Relaxed structures from a DFT study of these cases:
- a regular Si-Si bond with added F near the interface of SiO2 on Si(001) (model 3)
- a regular Si-Si bond near the interface of SiO2 on Si(001) (model 3)

They can include metastable forms and reference structures, such as a clean host or a free molecule. Learned potentials proposed many of the starting structures, and made any amorphous part.

A periodic cell (FH6O69Si133, charge -1), relaxed in r2SCAN:
209
Lattice="10.8886 0 0 0 10.8886 0 0.5359 0.1607 30.0152" pbc="T T T"
O 2.811 8.191 0.132
O 8.318 2.703 0.226
Si 4.398 4.107 0.63
Si 1.658 7.101 0.6
Si 3.932 9.313 0.613
Si 1.29 1.286 0.705
Si 7.455 7.382 0.749
Si 9.141 9.099 0.731
Si 7.247 1.564 0.766
Si 9.432 3.774 0.818
Si 2.82 5.41 1.843
Si 8.325 5.522 1.948
Si 5.581 8.21 1.925
Si 2.834 0.036 1.955
Si 0.09 8.208 1.958
Si 5.675 2.773 2.051
Si 8.299 10.842 2.083
Si 0.044 2.618 2.159
Si 4.231 6.765 3.248
Si 4.224 1.385 3.322
Si 1.488 4.082 3.314
Si 1.457 9.569 3.331
Si 6.987 4.175 3.384
Si 9.715 6.787 3.366
Si 6.838 9.566 3.399
Si 9.631 1.266 3.502
Si 2.856 8.152 4.612
Si 2.852 2.735 4.693
Si 8.291 2.742 4.735
Si 0.169 5.433 4.728
Si 5.562 5.474 4.72
Si 8.28 8.168 4.677
Si 5.532 0.047 4.756
Si 0.14 10.842 4.802
Si 1.536 6.816 6.048
Si 4.165 9.52 6.044
Si 1.496 1.369 6.093
Si 6.915 1.41 6.093
Si 4.21 4.096 6.075
Si 9.682 4.068 6.081
Si 6.933 6.829 6.086
Si 9.627 9.492 6.095
Si 8.294 5.414 7.418
Si 2.863 5.457 7.443
Si 0.137 8.117 7.423
Si 5.528 8.183 7.426
Si 2.838 10.88 7.443
Si 8.256 10.905 7.441
Si 0.133 2.717 7.468
Si 5.56 2.751 7.451
Si 4.189 1.386 8.782
Si 9.646 1.366 8.833
Si 1.516 4.074 8.804
Si 6.933 4.096 8.816
Si 9.684 6.709 8.784
Si 4.218 6.811 8.827
Si 1.476 9.52 8.804
Si 6.829 9.569 8.797
F 9.499 9.387 8.896
Si 8.406 8.275 10.012
Si 5.51 0.055 10.163
Si 2.883 2.743 10.177
Si 8.291 2.74 10.192
Si 11.034 5.392 10.164
Si 5.625 5.487 10.191
Si 2.846 8.188 10.175
Si 11.022 10.883 10.209
Si 1.528 1.37 11.523
Si 6.879 1.394 11.544
Si 4.263 4.109 11.533
Si 1.494 6.776 11.514
Si 7.035 6.887 11.471
Si 4.184 9.587 11.542
Si 9.673 4.085 11.565
Si 9.637 9.51 11.585
Si 5.605 8.217 12.799
Si 8.208 10.859 12.85
Si 11.064 2.712 12.876
Si 2.911 5.461 12.89
Si 8.313 5.481 12.906
Si 10.971 8.081 12.868
Si 5.572 2.782 12.985
Si 2.85 10.934 12.96
Si 9.598 1.329 14.095
Si 1.44 9.438 14.147
Si 1.566 4.068 14.236
Si 4.289 6.909 14.198
Si 6.981 4.172 14.341
Si 9.663 6.783 14.347
Si 6.875 9.528 14.271
Si 4.21 1.419 14.386
Si 10.886 10.754 15.397
Si 2.828 8.183 15.534
Si 8.382 2.696 15.556
Si 11.107 5.395 15.611
Si 5.765 5.765 15.646
Si 8.269 8.204 15.649
Si 5.581 10.913 15.693
Si 3.054 2.984 15.761
O 1.077 0.881 16.108
Si 10.121 3.651 16.809
Si 7.271 1.157 16.938
Si 4.222 4.64 16.868
Si 1.799 6.571 16.9
Si 4.005 9.641 16.908
Si 9.407 9.765 16.919
Si 0.834 2.01 17.242
O 2.349 2.609 17.259
Si 6.915 7.136 17.252
O 3.021 5.617 17.446
O 8.352 10.915 17.46
H 3.097 10.557 17.656
O 6.752 1.992 18.25
O 5.017 4.014 18.15
H 9.746 4.02 18.188
O 1.082 7.217 18.219
O 9.993 9.005 18.258
Si 5.388 8.539 18.384
O 11.214 1.207 18.558
Si 6.312 3.41 18.889
O 7.56 4.456 18.917
O 9.561 6.439 18.959
Si 10.619 7.678 18.959
Si 7.981 6.027 19.122
O 6.009 9.81 19.256
O 4.776 7.518 19.535
Si 10.918 1.221 20.137
O 5.841 3.135 20.399
O 9.326 1.156 20.496
O 11.041 8.109 20.465
O 0.655 2.588 20.701
O 7.711 6.326 20.718
Si 5.657 10.396 20.728
O 4.673 0.787 20.76
O 0.698 10.761 20.759
O 3.251 2.944 21.022
Si 4.563 7.667 21.136
Si 4.72 2.337 21.234
O 1.591 4.954 21.401
Si 10.934 9.422 21.401
O 7.036 10.884 21.394
O 3.037 7.26 21.484
O 4.916 9.201 21.548
Si 8.598 0.239 21.628
Si 1.779 3.334 21.576
O 9.353 9.696 21.659
O 5.513 6.68 21.988
Si 7.01 6.108 22.165
Si 2.333 6.064 22.314
O 6.987 4.549 22.633
O 5.213 2.511 22.772
O 0.791 9.157 22.802
O 8.764 0.964 23.057
O 1.526 2.828 23.087
O 3.48 5.238 23.106
O 1.348 6.678 23.431
O 7.719 6.958 23.353
Si 6.209 3.493 23.596
H 1.983 3.245 23.824
Si 0.671 8.044 23.963
O 10.026 7.723 24.264
O 7.217 2.558 24.446
Si 8.099 1.202 24.501
Si 3.925 5.115 24.645
O 5.343 4.355 24.661
Si 8.582 7.204 24.698
O 7.19 10.794 24.908
O 2.748 4.206 25.304
O 4.048 6.571 25.32
O 1.365 8.586 25.298
O 9.323 1.423 25.532
O 8.711 5.798 25.509
O 7.957 8.356 25.661
O 5.441 8.823 25.713
H 2.833 10.577 25.837
Si 6.887 9.549 25.914
O 0.761 2.688 26.152
Si 4.55 7.654 26.419
Si 2.151 9.425 26.436
Si 10.162 2.229 26.646
Si 2.039 3.563 26.608
O 9.357 3.602 26.978
Si 8.972 5.181 26.986
O 3.258 8.393 27.06
O 3.127 2.609 27.32
O 5.298 4.144 27.409
O 6.936 10.177 27.412
O 5.411 6.823 27.52
O 1.103 9.962 27.545
O 1.639 4.781 27.58
O 5.378 1.436 27.721
O 10.193 6.026 27.667
O 7.609 5.353 27.829
O 10.364 1.19 27.877
Si 4.576 2.81 28.006
Si 6.026 5.434 28.098
Si 6.152 0.222 28.483
Si 0.58 5.525 28.548
Si 11.028 10.762 28.573
O 9.917 9.736 29.163
O 1.375 6.724 29.279
H 7.704 7.311 29.329
O 5.092 10.178 29.276
O 7.209 0.922 29.474
O 4.419 3.103 29.589
O 10.899 4.438 29.586
H 2.338 2.379 29.711
O 5.761 5.349 29.698
O 0.963 0.327 29.88

A periodic cell (FH6O69Si133, net moment 1 μB), relaxed in r2SCAN:
209
Lattice="10.8886 0 0 0 10.8886 0 0.5359 0.1607 30.0152" pbc="T T T"
O 2.804 8.203 0.136
O 8.316 2.717 0.227
Si 4.383 4.114 0.617
Si 1.648 7.112 0.587
Si 3.925 9.326 0.608
Si 1.278 1.297 0.696
Si 7.433 7.396 0.735
Si 9.119 9.111 0.712
Si 7.242 1.575 0.752
Si 9.429 3.788 0.816
Si 2.806 5.418 1.832
Si 2.825 0.051 1.946
Si 8.314 5.543 1.935
Si 0.066 8.219 1.933
Si 5.566 8.22 1.926
Si 5.667 2.783 2.032
Si 8.291 10.856 2.076
Si 0.04 2.63 2.161
Si 4.207 6.773 3.24
Si 4.22 1.402 3.309
Si 1.481 4.097 3.314
Si 1.42 9.587 3.296
Si 6.972 4.196 3.355
Si 9.706 6.802 3.358
Si 6.832 9.577 3.39
Si 9.618 1.281 3.501
Si 2.799 8.164 4.571
Si 5.521 0.056 4.741
Si 2.852 2.751 4.686
Si 8.281 2.783 4.711
Si 0.152 5.445 4.728
Si 5.553 5.483 4.699
Si 8.273 8.178 4.674
Si 0.134 10.856 4.797
Si 4.1 9.539 5.979
Si 1.488 1.385 6.08
Si 6.904 1.441 6.058
Si 4.212 4.113 6.067
Si 9.666 4.093 6.09
Si 1.513 6.829 6.054
Si 6.923 6.834 6.067
Si 9.631 9.498 6.1
Si 5.459 8.19 7.311
Si 8.31 0.086 7.369
Si 5.56 2.762 7.448
Si 2.869 5.475 7.443
Si 8.285 5.451 7.435
Si 0.138 8.158 7.441
Si 2.832 10.9 7.427
Si 11.019 2.727 7.458
Si 6.512 9.953 8.405
Si 4.158 1.421 8.776
Si 9.654 1.363 8.831
Si 1.518 4.079 8.797
Si 6.947 4.092 8.817
Si 9.748 6.713 8.793
Si 4.238 6.837 8.818
Si 1.487 9.53 8.8
F 7.417 8.718 9.471
Si 5.473 0.133 10.184
Si 8.295 2.73 10.201
Si 2.859 2.753 10.19
Si 0.184 5.383 10.189
Si 5.617 5.459 10.181
Si 2.854 8.188 10.179
Si 11.032 10.875 10.177
Si 8.559 7.868 10.416
Si 1.533 1.341 11.536
Si 1.533 6.765 11.534
Si 4.212 9.574 11.537
Si 6.888 1.397 11.562
Si 4.264 4.093 11.554
Si 9.697 4.056 11.574
Si 9.706 9.506 11.574
Si 6.984 6.693 11.666
Si 5.614 8.211 12.838
Si 8.217 10.828 12.827
Si 11.079 2.682 12.892
Si 2.933 5.446 12.918
Si 11.018 8.062 12.889
Si 5.587 2.771 13.007
Si 8.359 5.361 13.02
Si 2.87 10.902 12.967
Si 9.604 1.293 14.095
Si 4.304 6.887 14.232
Si 1.467 9.421 14.182
Si 1.581 4.047 14.252
Si 6.909 9.512 14.287
Si 4.221 1.402 14.393
Si 6.976 4.111 14.426
Si 9.689 6.77 14.372
Si 10.895 10.734 15.415
Si 8.402 2.64 15.591
Si 11.129 5.377 15.632
Si 2.847 8.162 15.568
Si 5.784 5.754 15.687
Si 8.288 8.181 15.671
Si 5.603 10.901 15.699
Si 3.07 2.964 15.777
O 1.077 0.888 16.097
Si 10.135 3.634 16.825
Si 4.236 4.618 16.895
Si 1.816 6.549 16.936
Si 4.027 9.633 16.918
Si 9.426 9.741 16.946
Si 7.288 1.123 16.976
Si 0.847 1.993 17.259
O 2.365 2.585 17.27
Si 6.932 7.127 17.282
O 3.033 5.588 17.472
O 8.355 10.87 17.491
H 3.116 10.564 17.642
O 5.034 3.982 18.163
H 9.74 4.006 18.195
O 1.099 7.191 18.25
O 6.768 1.969 18.274
O 10.017 8.976 18.271
Si 5.402 8.539 18.407
O 0.331 1.175 18.558
Si 6.328 3.388 18.915
O 7.572 4.439 18.925
O 9.577 6.417 18.976
Si 10.635 7.655 18.992
Si 7.998 6.007 19.148
O 6.012 9.815 19.267
O 4.778 7.515 19.54
Si 10.931 1.207 20.145
O 5.857 3.121 20.421
O 9.339 1.147 20.5
O 11.046 8.097 20.493
O 0.675 2.581 20.679
O 7.718 6.313 20.732
Si 5.663 10.394 20.747
O 4.678 0.782 20.777
O 0.711 10.749 20.767
O 3.263 2.947 21.022
Si 4.563 7.66 21.146
Si 4.725 2.332 21.254
O 1.592 4.951 21.398
Si 10.944 9.417 21.425
O 7.047 10.879 21.401
O 3.035 7.257 21.484
Si 8.608 0.24 21.641
Si 1.786 3.332 21.571
O 4.923 9.192 21.556
O 9.364 9.697 21.678
O 5.513 6.667 21.986
Si 7.009 6.099 22.18
Si 2.332 6.06 22.316
O 6.989 4.542 22.644
O 5.21 2.508 22.792
O 0.802 9.155 22.824
O 8.766 0.978 23.061
O 1.523 2.817 23.076
O 3.482 5.234 23.103
O 1.351 6.672 23.436
O 7.707 6.959 23.362
Si 6.208 3.492 23.613
H 1.974 3.233 23.819
Si 0.67 8.033 23.977
O 10.022 7.71 24.257
Si 8.098 1.203 24.507
O 7.215 2.56 24.464
Si 3.922 5.118 24.645
O 5.343 4.363 24.67
Si 8.578 7.203 24.703
O 7.192 10.792 24.903
O 2.745 4.209 25.301
O 4.038 6.577 25.317
O 1.347 8.565 25.325
O 9.32 1.417 25.543
O 8.702 5.797 25.515
O 7.961 8.358 25.667
O 5.442 8.823 25.703
H 2.812 10.573 25.818
Si 6.887 9.549 25.909
O 0.754 2.694 26.143
Si 4.548 7.659 26.412
Si 2.146 9.423 26.438
Si 10.16 2.234 26.646
Si 2.033 3.566 26.601
O 9.354 3.604 26.987
Si 8.963 5.181 26.99
O 3.264 8.405 27.063
O 3.117 2.609 27.317
O 5.288 4.147 27.409
O 6.929 10.179 27.408
O 5.41 6.828 27.513
O 1.633 4.782 27.578
O 1.113 9.969 27.561
O 5.372 1.442 27.721
O 10.182 6.028 27.675
O 7.604 5.35 27.839
O 10.373 1.204 27.884
Si 4.565 2.813 28
Si 6.018 5.439 28.092
Si 6.151 0.228 28.474
Si 0.577 5.531 28.541
Si 11.027 10.77 28.573
O 9.903 9.747 29.151
O 1.373 6.734 29.267
H 7.672 7.321 29.319
O 5.094 10.188 29.281
O 7.211 0.928 29.465
O 4.402 3.106 29.586
O 10.909 4.452 29.599
H 2.314 2.384 29.692
O 5.744 5.36 29.694
O 0.94 0.326 29.901

A periodic cell (FH6O69Si133, charge +1), relaxed in r2SCAN:
209
Lattice="10.8886 0 0 0 10.8886 0 0.5359 0.1607 30.0152" pbc="T T T"
O 2.796 8.178 0.14
O 8.308 2.688 0.231
Si 4.376 4.088 0.609
Si 1.639 7.086 0.579
Si 3.917 9.301 0.604
Si 1.268 1.268 0.697
Si 7.233 1.545 0.745
Si 7.425 7.352 0.742
Si 9.112 9.072 0.707
Si 9.422 3.759 0.81
Si 2.794 5.391 1.82
Si 8.303 5.499 1.945
Si 0.062 8.189 1.936
Si 5.556 8.19 1.922
Si 2.816 0.02 1.95
Si 5.655 2.749 2.027
Si 8.28 10.816 2.062
Si 10.92 2.605 2.159
Si 4.191 6.742 3.232
Si 4.213 1.371 3.311
Si 1.474 4.075 3.306
Si 1.422 9.553 3.309
Si 6.963 4.135 3.369
Si 9.695 6.772 3.352
Si 6.821 9.547 3.386
Si 9.616 1.23 3.478
Si 2.804 8.132 4.591
Si 2.839 2.722 4.676
Si 8.271 2.688 4.712
Si 0.144 5.42 4.719
Si 5.528 5.439 4.682
Si 8.26 8.149 4.664
Si 5.516 10.912 4.748
Si 0.129 10.83 4.796
Si 9.67 4.012 6.038
Si 6.898 6.793 6.029
Si 4.111 9.507 6.003
Si 1.486 1.36 6.078
Si 6.908 1.367 6.104
Si 4.191 4.078 6.06
Si 1.493 6.811 6.059
Si 9.611 9.478 6.088
Si 8.252 5.35 7.327
Si 5.47 8.144 7.339
Si 5.547 2.727 7.438
Si 2.839 5.444 7.429
Si 10.986 8.145 7.438
Si 2.816 10.87 7.431
Si 11.014 2.697 7.456
Si 8.285 10.869 7.453
Si 9.636 6.655 8.673
Si 6.785 9.522 8.691
Si 9.652 1.349 8.848
Si 4.19 1.361 8.777
Si 1.493 4.077 8.8
Si 6.928 4.071 8.796
Si 4.194 6.808 8.805
Si 1.456 9.524 8.821
Si 7.994 7.86 9.805
Si 5.539 10.916 10.149
Si 0.276 0.139 10.218
Si 8.293 2.738 10.188
Si 2.923 2.782 10.157
Si 11.007 5.421 10.152
Si 5.593 5.457 10.154
Si 2.844 8.191 10.171
F 9.157 8.994 10.458
Si 6.884 1.401 11.528
Si 4.27 4.118 11.544
Si 1.497 6.784 11.502
Si 4.188 9.593 11.529
Si 1.623 1.464 11.563
Si 9.681 4.087 11.554
Si 6.937 6.79 11.57
Si 9.939 9.817 11.798
Si 5.586 8.249 12.828
Si 11.084 2.747 12.889
Si 2.914 5.474 12.893
Si 8.35 5.461 12.937
Si 11.03 8.086 12.911
Si 8.204 10.915 12.887
Si 5.586 2.788 12.988
Si 2.891 10.954 12.973
Si 9.627 1.366 14.125
Si 4.296 6.909 14.218
Si 1.489 9.467 14.183
Si 1.585 4.088 14.258
Si 6.904 9.529 14.288
Si 4.237 1.435 14.405
Si 6.99 4.175 14.363
Si 9.672 6.809 14.368
Si 10.911 10.773 15.42
Si 8.406 2.721 15.589
Si 11.126 5.418 15.625
Si 2.861 8.199 15.565
Si 5.78 5.776 15.663
Si 8.282 8.211 15.679
Si 5.611 10.925 15.702
Si 3.069 2.993 15.784
O 1.092 0.923 16.102
Si 10.147 3.678 16.837
Si 4.239 4.649 16.89
Si 1.814 6.59 16.926
Si 4.037 9.663 16.925
Si 9.432 9.776 16.943
Si 7.292 1.17 16.957
Si 0.85 2.022 17.272
O 2.367 2.621 17.275
Si 6.928 7.138 17.277
O 3.035 5.628 17.446
O 8.376 10.929 17.458
H 3.115 10.597 17.63
O 5.04 4.027 18.157
H 9.764 4.061 18.206
O 1.094 7.231 18.233
O 6.758 2.002 18.251
O 10.014 9.01 18.265
Si 5.403 8.552 18.412
O 11.208 1.194 18.555
Si 6.327 3.417 18.912
O 7.58 4.457 18.911
O 9.573 6.451 18.96
Si 10.634 7.687 18.989
Si 8.001 6.023 19.151
O 6.026 9.824 19.26
O 4.778 7.524 19.533
Si 10.926 1.224 20.15
O 5.853 3.139 20.411
O 9.335 1.164 20.504
O 11.052 8.119 20.485
O 0.675 2.602 20.664
O 7.722 6.317 20.731
Si 5.667 10.406 20.743
O 4.682 0.795 20.753
O 0.71 10.766 20.766
O 3.262 2.957 21.009
Si 4.564 7.669 21.145
Si 4.722 2.341 21.245
O 1.594 4.962 21.395
Si 10.945 9.434 21.428
O 7.047 10.893 21.398
O 3.038 7.262 21.479
O 4.923 9.203 21.544
Si 8.607 0.25 21.644
Si 1.787 3.344 21.565
O 9.362 9.707 21.666
O 5.517 6.676 21.977
Si 7.009 6.101 22.183
Si 2.335 6.067 22.317
O 6.983 4.543 22.643
O 5.21 2.509 22.78
O 0.797 9.165 22.827
O 8.766 0.974 23.069
O 1.523 2.816 23.064
O 3.482 5.237 23.104
O 1.355 6.684 23.434
O 7.713 6.958 23.36
Si 6.204 3.489 23.612
H 1.971 3.224 23.813
Si 0.67 8.04 23.979
O 10.024 7.708 24.263
Si 8.086 1.193 24.512
O 7.208 2.553 24.462
Si 3.912 5.106 24.647
O 5.336 4.354 24.671
Si 8.581 7.197 24.705
O 7.176 10.781 24.9
O 2.735 4.186 25.294
O 4.021 6.557 25.333
O 1.349 8.575 25.325
O 8.7 5.788 25.513
O 9.3 1.397 25.558
O 7.958 8.349 25.668
O 5.436 8.801 25.7
H 2.815 10.579 25.843
Si 6.877 9.534 25.902
O 0.742 2.669 26.142
Si 4.538 7.644 26.417
Si 2.147 9.422 26.446
Si 2.019 3.546 26.593
Si 10.149 2.215 26.652
O 9.35 3.59 26.993
Si 8.953 5.166 26.987
O 3.261 8.398 27.072
O 3.1 2.593 27.32
O 5.272 4.131 27.412
O 6.915 10.159 27.406
O 5.397 6.814 27.525
O 1.616 4.762 27.571
O 1.112 9.955 27.576
O 5.358 1.423 27.72
O 10.164 6.014 27.686
O 7.59 5.331 27.835
O 10.362 1.187 27.896
Si 4.55 2.794 27.995
Si 6.006 5.422 28.089
Si 6.138 0.208 28.467
Si 0.564 5.511 28.535
Si 11.014 10.75 28.577
O 9.894 9.717 29.153
O 1.362 6.713 29.266
H 7.666 7.272 29.328
O 5.084 10.172 29.286
O 7.199 0.904 29.462
O 4.391 3.08 29.586
O 10.904 4.434 29.604
H 2.313 2.348 29.693
O 5.739 5.335 29.697
O 0.914 0.3 29.92

A periodic cell (FH6O69Si133, charge +1), relaxed in r2SCAN:
209
Lattice="10.8886 0 0 0 10.8886 0 0.5359 0.1607 30.0152" pbc="T T T"
O 2.791 8.212 0.135
O 8.304 2.728 0.223
Si 4.371 4.124 0.602
Si 1.635 7.12 0.573
Si 3.911 9.336 0.596
Si 1.261 1.303 0.682
Si 7.229 1.587 0.739
Si 7.421 7.402 0.727
Si 9.107 9.119 0.702
Si 9.421 3.796 0.803
Si 2.793 5.428 1.821
Si 2.808 0.06 1.936
Si 8.305 5.55 1.925
Si 0.054 8.228 1.923
Si 5.553 8.229 1.913
Si 5.656 2.8 2.023
Si 8.278 10.866 2.063
Si 10.917 2.637 2.152
Si 4.197 6.782 3.23
Si 4.204 1.417 3.289
Si 1.468 4.108 3.302
Si 9.696 6.811 3.347
Si 1.407 9.594 3.291
Si 6.962 4.208 3.354
Si 6.82 9.587 3.376
Si 9.607 1.286 3.49
Si 2.787 8.168 4.562
Si 5.506 0.071 4.718
Si 2.839 2.762 4.67
Si 8.279 2.791 4.704
Si 0.142 5.455 4.718
Si 5.544 5.501 4.7
Si 8.26 8.19 4.658
Si 0.118 10.863 4.793
Si 6.884 1.464 6.035
Si 1.501 6.838 6.047
Si 4.076 9.562 5.955
Si 1.473 1.401 6.063
Si 4.195 4.124 6.051
Si 9.656 4.106 6.084
Si 6.916 6.863 6.064
Si 9.606 9.501 6.093
Si 5.426 8.22 7.306
Si 8.286 0.111 7.361
Si 11.011 2.737 7.449
Si 5.55 2.783 7.433
Si 2.859 5.481 7.435
Si 8.276 5.465 7.432
Si 11.013 8.166 7.438
Si 2.803 10.908 7.41
Si 6.594 9.864 8.486
Si 4.16 1.415 8.746
Si 9.65 1.373 8.831
Si 1.535 4.06 8.792
Si 6.947 4.096 8.81
Si 9.778 6.684 8.792
Si 4.225 6.841 8.819
Si 1.481 9.529 8.795
F 7.507 8.663 9.384
Si 5.477 0.12 10.17
Si 2.876 2.731 10.181
Si 8.298 2.739 10.195
Si 0.209 5.355 10.194
Si 5.616 5.46 10.174
Si 2.842 8.183 10.175
Si 11.031 10.876 10.171
Si 8.617 7.821 10.443
Si 1.538 1.334 11.532
Si 6.9 1.397 11.548
Si 4.269 4.085 11.546
Si 1.536 6.755 11.538
Si 4.21 9.558 11.525
Si 9.703 4.049 11.576
Si 9.712 9.506 11.576
Si 6.987 6.691 11.662
Si 5.616 8.209 12.839
Si 8.214 10.822 12.827
Si 11.084 2.674 12.893
Si 2.936 5.435 12.916
Si 11.019 8.052 12.894
Si 5.587 2.761 13.002
Si 8.365 5.359 13.02
Si 2.879 10.898 12.964
Si 9.612 1.28 14.091
Si 4.313 6.871 14.229
Si 1.48 9.411 14.176
Si 1.585 4.038 14.253
Si 6.912 9.506 14.29
Si 4.227 1.393 14.394
Si 6.985 4.098 14.42
Si 9.693 6.764 14.379
Si 10.906 10.724 15.412
Si 8.411 2.629 15.586
Si 11.134 5.367 15.634
Si 2.855 8.148 15.562
Si 5.793 5.742 15.684
Si 8.29 8.175 15.673
Si 5.606 10.893 15.701
Si 3.074 2.954 15.778
O 1.082 0.889 16.079
Si 10.14 3.623 16.826
Si 4.244 4.606 16.895
Si 1.821 6.54 16.939
Si 4.028 9.624 16.913
Si 9.437 9.732 16.946
Si 7.294 1.116 16.977
Si 0.852 1.98 17.259
O 2.37 2.573 17.266
Si 6.937 7.117 17.285
O 3.04 5.579 17.462
O 8.366 10.864 17.477
H 3.106 10.556 17.62
O 5.047 3.971 18.155
H 9.735 4 18.191
O 1.105 7.185 18.246
O 6.78 1.965 18.269
O 10.026 8.965 18.264
Si 5.4 8.533 18.407
O 0.331 1.153 18.546
Si 6.338 3.382 18.918
O 7.58 4.434 18.92
O 9.583 6.41 18.971
Si 10.643 7.648 18.997
Si 8.006 5.999 19.154
O 6.009 9.814 19.254
O 4.773 7.508 19.531
Si 10.936 1.199 20.14
O 5.864 3.115 20.419
O 9.344 1.143 20.493
O 11.051 8.095 20.493
O 0.685 2.579 20.65
O 7.72 6.312 20.731
Si 5.664 10.391 20.741
O 4.68 0.781 20.768
O 0.718 10.744 20.764
O 3.267 2.95 21.008
Si 4.556 7.656 21.14
Si 4.725 2.329 21.252
O 1.591 4.949 21.384
Si 10.949 9.416 21.428
O 7.051 10.872 21.386
O 3.029 7.255 21.476
O 4.923 9.187 21.543
Si 8.61 0.238 21.636
Si 1.788 3.331 21.555
O 9.369 9.697 21.675
O 5.508 6.66 21.972
Si 7.004 6.098 22.179
Si 2.326 6.057 22.309
O 6.986 4.54 22.639
O 5.207 2.508 22.789
O 0.804 9.153 22.827
O 8.759 0.981 23.054
O 1.518 2.81 23.056
O 3.478 5.234 23.096
O 1.344 6.667 23.43
O 7.694 6.963 23.361
Si 6.204 3.493 23.611
H 1.968 3.219 23.802
Si 0.663 8.025 23.975
O 10.012 7.705 24.248
Si 8.091 1.205 24.5
O 7.21 2.562 24.462
Si 3.916 5.12 24.637
O 5.339 4.367 24.666
Si 8.568 7.205 24.699
O 7.185 10.794 24.896
O 2.741 4.205 25.294
O 4.027 6.577 25.315
O 1.332 8.552 25.331
O 9.31 1.417 25.54
O 8.687 5.799 25.513
O 7.955 8.361 25.666
O 5.435 8.826 25.693
H 2.789 10.574 25.802
Si 6.879 9.552 25.899
O 0.742 2.699 26.134
Si 4.538 7.665 26.401
Si 2.134 9.422 26.43
Si 10.15 2.238 26.638
Si 2.02 3.572 26.59
O 9.345 3.607 26.989
Si 8.948 5.182 26.985
O 3.259 8.413 27.059
O 3.096 2.616 27.323
O 5.269 4.157 27.408
O 6.916 10.183 27.402
O 5.402 6.839 27.509
O 1.619 4.791 27.565
O 1.108 9.97 27.563
O 5.359 1.452 27.715
O 10.162 6.033 27.68
O 7.591 5.349 27.842
O 10.365 1.211 27.882
Si 4.548 2.82 27.992
Si 6.004 5.448 28.082
Si 6.138 0.236 28.46
Si 0.565 5.537 28.528
Si 11.017 10.774 28.562
O 9.891 9.753 29.146
O 1.361 6.741 29.261
H 7.661 7.322 29.312
O 5.082 10.202 29.278
O 7.195 0.936 29.461
O 4.391 3.109 29.585
O 10.91 4.462 29.601
H 2.3 2.393 29.684
O 5.728 5.373 29.689
O 0.921 0.328 29.902
